Relaxed crystal structures

PrHf2F11 (Ibam), relaxed in r2SCAN:
{"group": "Ibam", "cell": {"a": 7.738, "b": 10.03, "c": 11.009}, "sites": [["Pr", "4a", 0, 0, 0.25], ["Hf", "8j", 0.1325, 0.3195, 0], ["F", "4d", 0.5, 0, 0], ["F", "8j", 0.1307, 0.7195, 0], ["F", "16k", 0.1026, 0.1872, 0.1366], ["F", "16k", 0.2362, 0.0759, 0.3722]]}

HfVF6 (Fm-3m), relaxed in PBE0:
{"group": "Fm-3m", "cell": {"a": 8.157}, "sites": [["Hf", "4a", 0, 0, 0], ["V", "4b", 0.5, 0.5, 0.5], ["F", "24e", 0.2453, 0, 0]]}

PbHfF6 (Cmme), relaxed in r2SCAN:
{"group": "Cmme", "cell": {"a": 7.481, "b": 11.19, "c": 5.332}, "sites": [["Hf", "4a", 0.25, 0, 0], ["Pb", "4g", 0, 0.25, 0.4668], ["F", "8m", 0, 0.0695, 0.1596], ["F", "16o", 0.1877, 0.1276, 0.7451]]}

SrHfF6 (Cmme), no spin, relaxed in r2SCAN:
{"group": "Cmme", "cell": {"a": 7.482, "b": 10.934, "c": 5.314}, "sites": [["Hf", "4a", 0.25, 0, 0], ["Sr", "4g", 0, 0.25, 0.452], ["F", "8m", 0, 0.075, 0.1537], ["F", "16o", 0.189, 0.1279, 0.7397]]}

Pr2HfAs2F4 (P-3m1), relaxed in r2SCAN:
{"group": "P-3m1", "cell": {"a": 4.059, "c": 10.892}, "sites": [["Hf", "1a", 0, 0, 0], ["As", "2d", "1/3", "2/3", 0.1345], ["Pr", "2d", "2/3", "1/3", 0.3376], ["F", "2c", 0, 0, 0.3549], ["F", "2d", "1/3", "2/3", 0.4402]]}

Pr3HfAs2F7 (P63/mmc), relaxed in r2SCAN:
{"group": "P6_3/mmc", "cell": {"a": 4.069, "c": 29.045}, "sites": [["Hf", "2a", 0, 0, 0], ["As", "4f", "1/3", "2/3", 0.0503], ["Pr", "4f", "2/3", "1/3", 0.1263], ["Pr", "2c", "1/3", "2/3", 0.25], ["F", "4e", 0, 0, 0.1333], ["F", "4f", "1/3", "2/3", 0.1658], ["F", "4f", "2/3", "1/3", 0.2081], ["F", "2b", 0, 0, 0.25]]}

Pr3HfAs2F7 (R3m), relaxed in r2SCAN:
{"group": "R3m", "cell": {"a": 4.066, "c": 43.833}, "sites": [["Hf", "3a", 0, 0, 0], ["As", "3a", 0, 0, 0.3661], ["As", "3a", 0, 0, 0.6323], ["Pr", "3a", 0, 0, 0.7497], ["Pr", "3a", 0, 0, 0.4984], ["Pr", "3a", 0, 0, 0.914], ["F", "3a", 0, 0, 0.0878], ["F", "3a", 0, 0, 0.4426], ["F", "3a", 0, 0, 0.804], ["F", "3a", 0, 0, 0.1653], ["F", "3a", 0, 0, 0.8595], ["F", "3a", 0, 0, 0.5545], ["F", "3a", 0, 0, 0.2446]]}

Pr3HfAs2F7 (P-3), relaxed in r2SCAN:
{"group": "P-3", "cell": {"a": 7.039, "c": 29.055}, "sites": [["Hf", "2c", 0, 0, 0.1875], ["Hf", "2d", "1/3", "2/3", 0.1871], ["Hf", "2d", "2/3", "1/3", 0.1875], ["As", "6g", 0.6696, 0.003, 0.2378], ["As", "6g", 0.3332, -0.0014, 0.137], ["Pr", "6g", 0.6665, -0.0002, 0.0608], ["Pr", "6g", 0.3333, -0.0001, 0.314], ["Pr", "6g", 0.6556, -0.0077, 0.4366], ["F", "6g", 0.3339, 0.0013, 0.0224], ["F", "2c", 0, 0, 0.0545], ["F", "2d", "1/3", "2/3", 0.0536], ["F", "2d", "2/3", "1/3", 0.0548], ["F", "2c", 0, 0, 0.3238], ["F", "2d", "1/3", "2/3", 0.3136], ["F", "2d", "2/3", "1/3", 0.3239], ["F", "6g", 0.6512, -0.0157, 0.3525], ["F", "6g", 0.3343, 0.0272, 0.3972], ["F", "2c", 0, 0, 0.4468], ["F", "2d", "1/3", "2/3", 0.4144], ["F", "2d", "2/3", "1/3", 0.4455], ["F", "6g", 0.3123, -0.0823, 0.4817]]}

Pr3HfAs2F7 (P-3m1), relaxed in r2SCAN:
{"group": "P-3m1", "cell": {"a": 4.069, "c": 29.045}, "sites": [["Hf", "2c", 0, 0, 0.1872], ["As", "2d", "2/3", "1/3", 0.1369], ["As", "2d", "1/3", "2/3", 0.2375], ["Pr", "2d", "1/3", "2/3", 0.0608], ["Pr", "2d", "2/3", "1/3", 0.3135], ["Pr", "2d", "1/3", "2/3", 0.4372], ["F", "2d", "2/3", "1/3", 0.0224], ["F", "2c", 0, 0, 0.0543], ["F", "2c", 0, 0, 0.3205], ["F", "2d", "1/3", "2/3", 0.3528], ["F", "2d", "2/3", "1/3", 0.3956], ["F", "2c", 0, 0, 0.4377], ["F", "2d", "2/3", "1/3", 0.48]]}

Pr3HfSb5 (P63/mcm), relaxed in r2SCAN:
{"group": "P6_3/mcm", "cell": {"a": 9.568, "c": 6.375}, "sites": [["Pr", "6g", 0.6173, 0, 0.25], ["Hf", "2b", 0, 0, 0], ["Sb", "6g", 0.2578, 0, 0.25], ["Sb", "4d", "1/3", "2/3", 0]]}
